Relaxed structures: amorphous Si0.7Y0.3O1.59N0.18 on GaN

The learned potential PET-MAD made the insulator by melting and quenching. DFT then relaxed each cell, the stacks only partly.

A periodic stack with two interfaces, and hydrogen caps where the channel is cut (Ga120H18N129O75Si30Y13), relaxed in r2SCAN:
385
Lattice="9.5674 5.5237 0 -9.5674 5.5237 0 0 0 47.9268" pbc="T T T"
Ga 1.528 2.935 0.016
Ga -3.15 5.468 0.018
Ga 3.189 5.578 0.029
Ga 0.038 5.405 0.104
Ga 0.053 10.99 0.218
N 0.021 1.822 0.563
N 3.145 1.941 0.55
N -7.871 4.643 0.619
N 4.811 4.64 0.596
N -3.205 7.34 0.609
N -0.02 7.301 0.608
N 3.216 7.438 0.582
N -1.56 10.086 0.627
N -3.176 1.843 0.651
N -1.543 4.523 0.705
N -4.751 4.606 0.689
N 1.666 4.663 0.82
Ga -3.194 1.847 2.588
Ga -0.002 1.854 2.606
Ga 3.183 1.858 2.565
Ga -7.943 4.602 2.609
Ga -4.776 4.596 2.603
Ga -1.589 4.594 2.626
Ga 4.783 4.61 2.578
Ga -3.189 7.358 2.576
Ga -0.007 7.355 2.574
Ga 3.198 7.38 2.563
Ga -1.604 10.112 2.605
Ga 1.604 4.615 2.688
N 0 0 3.237
N -4.784 2.762 3.237
N -1.595 2.762 3.237
N 1.595 2.762 3.237
N 4.784 2.762 3.237
N -6.378 5.524 3.237
N -3.189 5.524 3.237
N 0 5.524 3.237
N 3.189 5.524 3.237
N 6.378 5.524 3.237
N -1.595 8.286 3.237
N 1.595 8.286 3.237
Ga 0 0 5.194
Ga -4.784 2.762 5.194
Ga -1.595 2.762 5.194
Ga 1.595 2.762 5.194
Ga 4.784 2.762 5.194
Ga -6.378 5.524 5.194
Ga -3.189 5.524 5.194
Ga 0 5.524 5.194
Ga 3.189 5.524 5.194
Ga 6.378 5.524 5.194
Ga -1.595 8.286 5.194
Ga 1.595 8.286 5.194
N -3.189 1.841 5.835
N 0 1.841 5.835
N 3.189 1.841 5.835
N -7.973 4.603 5.835
N -4.784 4.603 5.835
N -1.595 4.603 5.835
N 1.595 4.603 5.835
N 4.784 4.603 5.835
N 7.973 4.603 5.835
N -3.189 7.365 5.835
N 0 7.365 5.835
N 3.189 7.365 5.835
Ga -3.189 1.841 7.792
Ga 0 1.841 7.792
Ga 3.189 1.841 7.792
Ga -7.973 4.603 7.792
Ga -4.784 4.603 7.792
Ga -1.595 4.603 7.792
Ga 1.595 4.603 7.792
Ga 4.784 4.603 7.792
Ga 7.973 4.603 7.792
Ga -3.189 7.365 7.792
Ga 0 7.365 7.792
Ga 3.189 7.365 7.792
N 0 0 8.432
N -4.784 2.762 8.432
N -1.595 2.762 8.432
N 1.595 2.762 8.432
N 4.784 2.762 8.432
N -6.378 5.524 8.432
N -3.189 5.524 8.432
N 0 5.524 8.432
N 3.189 5.524 8.432
N 6.378 5.524 8.432
N -1.595 8.286 8.432
N 1.595 8.286 8.432
Ga 0 0 10.389
Ga -4.784 2.762 10.389
Ga -1.595 2.762 10.389
Ga 1.595 2.762 10.389
Ga 4.784 2.762 10.389
Ga -6.378 5.524 10.389
Ga -3.189 5.524 10.389
Ga 0 5.524 10.389
Ga 3.189 5.524 10.389
Ga 6.378 5.524 10.389
Ga -1.595 8.286 10.389
Ga 1.595 8.286 10.389
N -3.189 1.841 11.029
N 0 1.841 11.029
N 3.189 1.841 11.029
N -7.973 4.603 11.029
N -4.784 4.603 11.029
N -1.595 4.603 11.029
N 1.595 4.603 11.029
N 4.784 4.603 11.029
N 7.973 4.603 11.029
N -3.189 7.365 11.029
N 0 7.365 11.029
N 3.189 7.365 11.029
H -3.189 1.841 12.049
H 0 1.841 12.049
H 3.189 1.841 12.049
H -7.973 4.603 12.049
H -1.595 4.603 12.049
H 4.784 4.603 12.049
H -3.189 7.365 12.049
H 0 7.365 12.049
H 3.189 7.365 12.049
H -3.189 1.841 16.009
H 0 1.841 16.009
H 3.189 1.841 16.009
H -7.973 4.603 16.009
H -1.595 4.603 16.009
H 4.784 4.603 16.009
H -3.189 7.365 16.009
H 0 7.365 16.009
H 3.189 7.365 16.009
N -3.189 1.841 17.029
N 0 1.841 17.029
N 3.189 1.841 17.029
N -7.973 4.603 17.029
N -4.784 4.603 17.029
N -1.595 4.603 17.029
N 1.595 4.603 17.029
N 4.784 4.603 17.029
N 7.973 4.603 17.029
N -3.189 7.365 17.029
N 0 7.365 17.029
N 3.189 7.365 17.029
Ga 0 0 17.669
Ga -4.784 2.762 17.669
Ga -1.595 2.762 17.669
Ga 1.595 2.762 17.669
Ga 4.784 2.762 17.669
Ga -6.378 5.524 17.669
Ga -3.189 5.524 17.669
Ga 0 5.524 17.669
Ga 3.189 5.524 17.669
Ga 6.378 5.524 17.669
Ga -1.595 8.286 17.669
Ga 1.595 8.286 17.669
N 0 0 19.626
N -4.784 2.762 19.626
N -1.595 2.762 19.626
N 1.595 2.762 19.626
N 4.784 2.762 19.626
N -6.378 5.524 19.626
N -3.189 5.524 19.626
N 0 5.524 19.626
N 3.189 5.524 19.626
N 6.378 5.524 19.626
N -1.595 8.286 19.626
N 1.595 8.286 19.626
Ga -3.189 1.841 20.266
Ga 0 1.841 20.266
Ga 3.189 1.841 20.266
Ga -7.973 4.603 20.266
Ga -4.784 4.603 20.266
Ga -1.595 4.603 20.266
Ga 1.595 4.603 20.266
Ga 4.784 4.603 20.266
Ga 7.973 4.603 20.266
Ga -3.189 7.365 20.266
Ga 0 7.365 20.266
Ga 3.189 7.365 20.266
N -3.189 1.841 22.223
N 0 1.841 22.223
N 3.189 1.841 22.223
N -7.973 4.603 22.223
N -4.784 4.603 22.223
N -1.595 4.603 22.223
N 1.595 4.603 22.223
N 4.784 4.603 22.223
N 7.973 4.603 22.223
N -3.189 7.365 22.223
N 0 7.365 22.223
N 3.189 7.365 22.223
Ga 0 0 22.863
Ga -4.784 2.762 22.863
Ga -1.595 2.762 22.863
Ga 1.595 2.762 22.863
Ga 4.784 2.762 22.863
Ga -6.378 5.524 22.863
Ga -3.189 5.524 22.863
Ga 0 5.524 22.863
Ga 3.189 5.524 22.863
Ga 6.378 5.524 22.863
Ga -1.595 8.286 22.863
Ga 1.595 8.286 22.863
N 0 0 24.82
N -4.784 2.762 24.82
N -1.595 2.762 24.82
N 1.595 2.762 24.82
N 4.784 2.762 24.82
N -6.378 5.524 24.82
N -3.189 5.524 24.82
N 0 5.524 24.82
N 3.189 5.524 24.82
N 6.378 5.524 24.82
N -1.595 8.286 24.82
N 1.595 8.286 24.82
Ga -1.596 4.614 25.448
Ga 4.788 4.604 25.376
Ga -1.597 10.122 25.421
Ga -3.195 1.849 25.481
Ga -0.006 1.855 25.47
Ga -7.964 4.606 25.474
Ga -4.788 4.599 25.489
Ga 1.576 4.593 25.532
Ga 3.196 7.341 25.5
Ga -6.381 7.355 25.511
Ga -3.215 7.383 25.513
Ga 0 7.358 25.485
N 4.843 4.644 27.228
N -1.648 4.661 27.345
N -1.587 10.102 27.338
N -0.068 1.84 27.41
N -3.209 1.855 27.442
N -4.812 4.569 27.433
N 1.59 10.12 27.45
N 1.504 4.546 27.517
N -6.403 7.293 27.47
N 3.176 7.266 27.466
N -3.294 7.446 27.506
N -0.015 7.366 27.464
Ga 6.372 5.516 27.929
Ga 9.533 5.522 27.921
Ga -1.643 2.834 28.05
Ga -3.25 5.56 28.035
Ga -1.633 8.283 28.018
Ga 1.614 8.259 28.031
Ga 3.263 5.334 28.067
Ga -0.103 5.518 28.143
Ga 4.765 8.25 28.13
Ga 1.562 2.613 28.208
Ga 4.613 2.947 28.153
Ga -6.365 5.479 28.161
N 3.565 3.941 29.47
O 6.469 5.145 29.723
O -1.826 3.238 29.811
O 9.118 5.521 29.837
O -3.069 5.614 29.839
O 4.44 8.304 29.937
O 1.797 8.421 29.924
O -1.358 8.588 29.905
O -6.324 5.173 30.049
N 1.252 2.207 30.093
N -0.294 5.519 30.098
Si 7.793 4.574 30.369
Y 1.751 4.332 30.547
Si -1.859 4.725 30.46
Si 3.197 9.12 30.568
Si 0.275 1.112 30.925
Y 0.207 7.457 31.209
O -1.025 1.612 31.796
O -8.336 5.788 31.908
O 7.81 4.669 31.98
Y -6.593 6.975 31.985
N -2.186 4.669 32.179
O 1.872 6.048 32.218
O 3.099 8.882 32.182
O 2.226 3.522 32.57
Si 7.554 6.172 32.656
O 6 6.489 32.691
O -4.759 5.791 32.946
O -0.83 6.967 32.955
Si -3.532 4.769 33.273
Si 1.722 4.856 33.325
Si -1.178 5.471 33.312
Y 4.178 7.177 33.43
O 0.172 4.664 33.833
O -4.319 3.526 33.957
Y -6.364 4.66 34.217
O 8.161 6.162 34.171
O -7.164 6.694 34.162
O 2.799 5.25 34.472
O -2.364 5.29 34.504
O -0.871 9.179 34.956
O 2.684 8.128 35.134
Si 8.372 5.185 35.405
O 0.338 6.813 35.642
O 4.77 6.248 35.678
Si 3.524 5.269 35.947
Y 2.003 1.785 36.113
O -5.823 5.575 36.146
Si -0.594 8.079 36.132
O 0.095 0.226 36.279
Si 1.748 7.521 36.303
O 3.83 3.729 36.413
O 7.106 5.076 36.395
Y -1.37 4.816 36.569
O 0.82 3.8 36.785
O -1.959 7.5 36.754
O -2.314 3.105 37.064
N 2.464 6.068 37.072
N 0.735 8.726 37.1
Y -3.66 8.877 37.22
Y 6.105 6.908 37.353
Si -6.073 5.181 37.694
Si 0.6 10.4 37.697
Si 1.443 4.875 37.839
O -6.016 3.545 37.959
N -7.592 5.79 38.032
O 0.076 5.712 38.294
O -4.769 5.861 38.444
O 5.777 4.936 38.674
O -0.632 10.449 38.741
O 2.121 4.207 39.147
O -2.203 5.646 39.137
O 4.9 7.336 39.272
O -3.5 7.959 39.34
Si 3.638 8.327 39.411
Si -3.651 6.365 39.484
Si -0.738 6.192 39.647
Y 4.011 5.371 39.936
O 2.448 7.362 39.959
O -0.778 7.763 40.032
Y -2.045 9.681 40.135
O -5.868 4.014 40.505
O 0.039 5.578 40.93
O -3.974 5.843 40.979
Y 0.944 3.426 41.158
O 5.783 5.086 41.477
Y 0.924 7.749 41.518
Si -4.798 4.585 41.578
O 2.76 4.625 41.687
O 2.052 1.68 41.804
O -3.847 3.304 41.889
O -0.672 10.042 41.945
O -1.127 2.834 41.962
Si -2.53 2.775 42.718
O -5.681 5.244 42.766
Si -6.978 6.246 42.943
O 2.17 6.887 42.977
Si 5.781 5.323 43.067
Si 2.77 5.418 43.088
O -8.116 5.187 43.429
Si -0.082 10.221 43.418
N 6.683 6.746 43.556
O 4.282 5.402 43.675
O -0.027 8.583 43.842
O 6.463 4.015 43.868
O -2.624 3.837 43.977
O 1.728 4.539 44.05
O -6.482 7.192 44.226
O -3.757 6.995 44.313
O 8.827 5.587 44.662
Si 7.458 6.4 45.045
Si -3.133 8.377 44.987
Si -5.181 6.951 45.121
Si -0.114 7.941 45.338
O 0.228 6.331 45.439
Si -2.993 3.632 45.505
Si 1.347 5.122 45.498
O -1.83 2.362 45.933
N -1.725 8.187 45.919
O -4.596 8.382 45.995
O -4.371 2.992 46.056
O 6.617 5.54 46.116
O 2.686 5.645 46.22
O -2.626 4.983 46.275
O -5.488 5.875 46.253
O 0.947 8.741 46.26
O 0.624 4.008 46.5
Ga -4.74 2.807 47.847
Ga -1.614 8.234 47.822
Ga -1.593 2.716 47.9
Ga 4.803 2.803 47.921
Ga 6.416 5.549 47.913
Ga -6.255 5.59 47.903
Ga 1.575 8.291 47.903

A periodic stack with two interfaces, and hydrogen caps where the channel is cut (Ga120H18N129O75Si30Y13), relaxed in r2SCAN:
385
Lattice="9.5674 5.5237 0 -9.5674 5.5237 0 0 0 46.5372" pbc="T T T"
Ga -6.297 5.452 0.023
Ga 1.606 2.73 0.091
Ga 6.438 5.501 0.132
Ga -1.557 8.322 0.069
Ga 3.269 5.462 0.16
Ga 4.848 8.247 0.23
N -0.002 1.835 0.626
N 4.875 4.491 0.642
N -4.655 4.598 0.64
N -1.492 4.586 0.636
N -6.323 7.318 0.558
N 0.057 7.372 0.586
N 1.629 10.103 0.58
N -3.128 1.825 0.727
N 1.629 4.572 0.732
N -3.111 7.308 0.656
N 3.23 7.331 0.703
N -1.508 10.148 0.658
Ga -3.17 1.842 2.645
Ga -0.012 1.838 2.572
Ga -4.757 4.617 2.598
Ga -1.585 4.6 2.573
Ga 1.587 4.599 2.635
Ga 4.8 4.576 2.599
Ga -6.364 7.364 2.568
Ga -3.184 7.352 2.581
Ga 0.009 7.364 2.576
Ga 3.183 7.362 2.637
Ga -1.573 10.133 2.598
Ga 1.588 10.127 2.555
N 0 0 3.237
N -4.784 2.762 3.237
N -1.595 2.762 3.237
N 1.595 2.762 3.237
N 4.784 2.762 3.237
N -6.378 5.524 3.237
N -3.189 5.524 3.237
N 0 5.524 3.237
N 3.189 5.524 3.237
N 6.378 5.524 3.237
N -1.595 8.286 3.237
N 1.595 8.286 3.237
Ga 0 0 5.194
Ga -4.784 2.762 5.194
Ga -1.595 2.762 5.194
Ga 1.595 2.762 5.194
Ga 4.784 2.762 5.194
Ga -6.378 5.524 5.194
Ga -3.189 5.524 5.194
Ga 0 5.524 5.194
Ga 3.189 5.524 5.194
Ga 6.378 5.524 5.194
Ga -1.595 8.286 5.194
Ga 1.595 8.286 5.194
N -3.189 1.841 5.835
N 0 1.841 5.835
N 3.189 1.841 5.835
N -7.973 4.603 5.835
N -4.784 4.603 5.835
N -1.595 4.603 5.835
N 1.595 4.603 5.835
N 4.784 4.603 5.835
N 7.973 4.603 5.835
N -3.189 7.365 5.835
N 0 7.365 5.835
N 3.189 7.365 5.835
Ga -3.189 1.841 7.792
Ga 0 1.841 7.792
Ga 3.189 1.841 7.792
Ga -7.973 4.603 7.792
Ga -4.784 4.603 7.792
Ga -1.595 4.603 7.792
Ga 1.595 4.603 7.792
Ga 4.784 4.603 7.792
Ga 7.973 4.603 7.792
Ga -3.189 7.365 7.792
Ga 0 7.365 7.792
Ga 3.189 7.365 7.792
N 0 0 8.432
N -4.784 2.762 8.432
N -1.595 2.762 8.432
N 1.595 2.762 8.432
N 4.784 2.762 8.432
N -6.378 5.524 8.432
N -3.189 5.524 8.432
N 0 5.524 8.432
N 3.189 5.524 8.432
N 6.378 5.524 8.432
N -1.595 8.286 8.432
N 1.595 8.286 8.432
Ga 0 0 10.389
Ga -4.784 2.762 10.389
Ga -1.595 2.762 10.389
Ga 1.595 2.762 10.389
Ga 4.784 2.762 10.389
Ga -6.378 5.524 10.389
Ga -3.189 5.524 10.389
Ga 0 5.524 10.389
Ga 3.189 5.524 10.389
Ga 6.378 5.524 10.389
Ga -1.595 8.286 10.389
Ga 1.595 8.286 10.389
N -3.189 1.841 11.029
N 0 1.841 11.029
N 3.189 1.841 11.029
N -7.973 4.603 11.029
N -4.784 4.603 11.029
N -1.595 4.603 11.029
N 1.595 4.603 11.029
N 4.784 4.603 11.029
N 7.973 4.603 11.029
N -3.189 7.365 11.029
N 0 7.365 11.029
N 3.189 7.365 11.029
H -3.189 1.841 12.049
H 0 1.841 12.049
H 3.189 1.841 12.049
H -7.973 4.603 12.049
H -1.595 4.603 12.049
H 4.784 4.603 12.049
H -3.189 7.365 12.049
H 0 7.365 12.049
H 3.189 7.365 12.049
H -3.189 1.841 16.009
H 0 1.841 16.009
H 3.189 1.841 16.009
H -7.973 4.603 16.009
H -1.595 4.603 16.009
H 4.784 4.603 16.009
H -3.189 7.365 16.009
H 0 7.365 16.009
H 3.189 7.365 16.009
N -3.189 1.841 17.029
N 0 1.841 17.029
N 3.189 1.841 17.029
N -7.973 4.603 17.029
N -4.784 4.603 17.029
N -1.595 4.603 17.029
N 1.595 4.603 17.029
N 4.784 4.603 17.029
N 7.973 4.603 17.029
N -3.189 7.365 17.029
N 0 7.365 17.029
N 3.189 7.365 17.029
Ga 0 0 17.669
Ga -4.784 2.762 17.669
Ga -1.595 2.762 17.669
Ga 1.595 2.762 17.669
Ga 4.784 2.762 17.669
Ga -6.378 5.524 17.669
Ga -3.189 5.524 17.669
Ga 0 5.524 17.669
Ga 3.189 5.524 17.669
Ga 6.378 5.524 17.669
Ga -1.595 8.286 17.669
Ga 1.595 8.286 17.669
N 0 0 19.626
N -4.784 2.762 19.626
N -1.595 2.762 19.626
N 1.595 2.762 19.626
N 4.784 2.762 19.626
N -6.378 5.524 19.626
N -3.189 5.524 19.626
N 0 5.524 19.626
N 3.189 5.524 19.626
N 6.378 5.524 19.626
N -1.595 8.286 19.626
N 1.595 8.286 19.626
Ga -3.189 1.841 20.266
Ga 0 1.841 20.266
Ga 3.189 1.841 20.266
Ga -7.973 4.603 20.266
Ga -4.784 4.603 20.266
Ga -1.595 4.603 20.266
Ga 1.595 4.603 20.266
Ga 4.784 4.603 20.266
Ga 7.973 4.603 20.266
Ga -3.189 7.365 20.266
Ga 0 7.365 20.266
Ga 3.189 7.365 20.266
N -3.189 1.841 22.223
N 0 1.841 22.223
N 3.189 1.841 22.223
N -7.973 4.603 22.223
N -4.784 4.603 22.223
N -1.595 4.603 22.223
N 1.595 4.603 22.223
N 4.784 4.603 22.223
N 7.973 4.603 22.223
N -3.189 7.365 22.223
N 0 7.365 22.223
N 3.189 7.365 22.223
Ga 0 0 22.863
Ga -4.784 2.762 22.863
Ga -1.595 2.762 22.863
Ga 1.595 2.762 22.863
Ga 4.784 2.762 22.863
Ga -6.378 5.524 22.863
Ga -3.189 5.524 22.863
Ga 0 5.524 22.863
Ga 3.189 5.524 22.863
Ga 6.378 5.524 22.863
Ga -1.595 8.286 22.863
Ga 1.595 8.286 22.863
N 0 0 24.82
N -4.784 2.762 24.82
N -1.595 2.762 24.82
N 1.595 2.762 24.82
N 4.784 2.762 24.82
N -6.378 5.524 24.82
N -3.189 5.524 24.82
N 0 5.524 24.82
N 3.189 5.524 24.82
N 6.378 5.524 24.82
N -1.595 8.286 24.82
N 1.595 8.286 24.82
Ga -3.19 1.849 25.442
Ga 1.584 4.617 25.434
Ga 4.774 4.604 25.449
Ga 7.97 4.605 25.448
Ga -0.004 7.364 25.421
Ga 3.181 7.357 25.442
Ga 3.176 1.849 25.458
Ga -0.02 1.855 25.491
Ga -7.973 4.612 25.483
Ga -4.799 4.618 25.51
Ga -1.605 4.599 25.516
Ga -3.184 7.363 25.493
N 1.526 4.684 27.342
N -0.03 7.398 27.31
N -0.097 1.899 27.442
N 3.1 1.905 27.393
N 4.713 4.611 27.392
N 7.918 4.64 27.369
N 3.129 7.35 27.396
N 6.287 7.399 27.354
N -8.006 4.632 27.474
N -1.67 4.609 27.492
N -4.899 4.653 27.539
N -3.207 7.375 27.46
Ga 4.744 2.777 28.015
Ga 1.491 2.854 28.022
Ga 3.118 5.494 28.006
Ga 6.322 5.531 27.968
Ga -1.594 8.332 28.024
Ga 1.529 8.287 27.96
Ga 4.698 8.289 27.975
Ga -0.067 5.577 28.052
Ga 9.478 5.553 28.057
Ga -6.508 5.667 28.145
Ga -1.724 2.765 28.16
Ga -3.241 5.546 28.193
O 1.251 3.503 29.7
O -0.998 8.56 29.715
O 0.024 0.221 29.812
O 4.573 2.78 29.799
O 6.185 5.691 29.75
O -0.231 6.032 29.801
O -2.43 2.687 29.906
O 4.441 7.69 29.886
O 1.666 7.9 29.869
O -3.519 5.524 29.975
O 2.865 5.554 30.062
O -6.983 6.536 30.064
Si 6.049 7.126 30.426
Si -0.064 7.499 30.461
Si 2.997 7.162 30.607
Si 1.933 4.284 30.916
Si -5.865 7.559 30.897
Si 1.03 0.637 30.967
Si -3.923 5.379 31.51
O 0.409 1.853 31.803
N 2.846 3.158 31.839
O -7.965 4.955 31.832
O -4.979 6.621 31.89
O -4.766 4.126 32.004
O 0.971 5.007 31.962
O 5.86 6.97 31.982
O -0.048 7.628 32.022
O 2.918 7.305 32.161
O -2.573 5.533 32.468
Y -0.61 3.382 32.824
O 7.029 4.857 33.03
Y -6.469 4.726 33.193
Si 6.532 6.417 33.35
Y 1.237 6.755 33.43
Si 2.623 3.005 33.586
O -1.925 1.964 33.766
O 3.945 3.852 34.035
Si -2.339 6.106 33.99
O -2.082 7.724 33.97
O 1.237 3.705 34.219
N -6.978 6.936 34.184
Si -2.156 9.343 34.211
O 5.291 6.185 34.405
O 1.679 8.951 34.427
O -1.008 5.302 34.487
O -3.709 5.668 34.833
O -0.768 9.97 34.782
Si 4.807 4.749 35.057
O 6.258 3.988 35.365
Si 0.629 9.585 35.498
O 1.415 6.388 35.643
Si -7.263 6.733 35.792
Y 0.373 4.516 36.203
O -8.105 5.354 36.195
O 3.911 5.007 36.332
Si -4.152 6.011 36.381
O -5.797 6.251 36.472
O 1.515 2.303 36.808
N 0.218 8.621 36.809
O -3.172 7.111 36.887
Si 1.39 7.43 36.913
O -3.382 2.266 37.311
O 2.843 8.062 37.344
O -4.164 4.715 37.416
O -1.424 4.196 37.642
Y 4.598 6.403 37.733
Y -1.936 8.517 37.745
Si -2.939 3.646 37.931
O 0.766 6.348 38.011
Y -6.602 4.702 38.103
O 5.986 4.463 38.185
Si 1.496 2.356 38.538
O 1.291 4.026 38.602
N -6.692 7.073 39.017
O 8.165 5.13 39.226
Si 1.599 5.559 39.182
O 3.096 5.973 39.236
N 0.097 1.974 39.476
Si 6.545 5.086 39.535
O -2.997 3.66 39.595
O -2.174 7.414 39.647
O -8.456 4.973 39.777
O 5.811 6.443 39.879
Si -0.226 0.41 40.044
Y -0.865 3.988 40.071
O -6.107 4.085 40.15
O 0.676 5.696 40.52
Si -6.243 7.379 40.597
O 6.397 3.998 40.776
O 3.194 3.474 40.94
O -4.604 7.098 40.9
Si -3.079 7.829 40.88
Y -4.469 2.611 41.075
Si -7.394 4.636 41.054
O 8.866 5.925 41.62
N -6.984 6.231 41.775
O 3.366 6.329 41.81
O 1.372 8.978 41.823
Si 3.5 4.695 42.029
Y 1.329 6.919 42.293
O -3.329 4.295 42.424
O -0.801 3.836 42.477
N -2.571 7.632 42.461
O 6.186 6.96 42.645
O -5.766 3.63 42.673
O 1.978 4.537 42.767
O 4.803 4.328 42.853
Y 6.901 4.649 42.922
Y -4.88 5.825 42.893
Y 0.426 1.649 43.071
Si -2.065 4.227 43.473
Si -2.719 7.303 44.073
Si 6.226 7.331 44.19
Si 3.442 8.925 44.188
Si 1.785 4.53 44.363
N -2.472 5.645 44.511
O 0.018 0.303 44.592
N -2.102 2.887 44.617
O -4.322 7.504 44.647
O 2.094 8.167 44.644
O 0.526 5.513 44.701
O 1.47 2.969 44.766
O -6.024 4.935 44.775
O 4.765 8.024 44.816
O -1.852 8.503 44.785
O 3.152 5.121 44.939
O 6.419 5.853 44.862
Ga 0.038 0.026 46.38
Ga -3.021 5.493 46.4
Ga -4.681 8.167 46.413
Ga -1.579 2.774 46.466
Ga 0.078 5.522 46.529
Ga 1.664 8.246 46.497
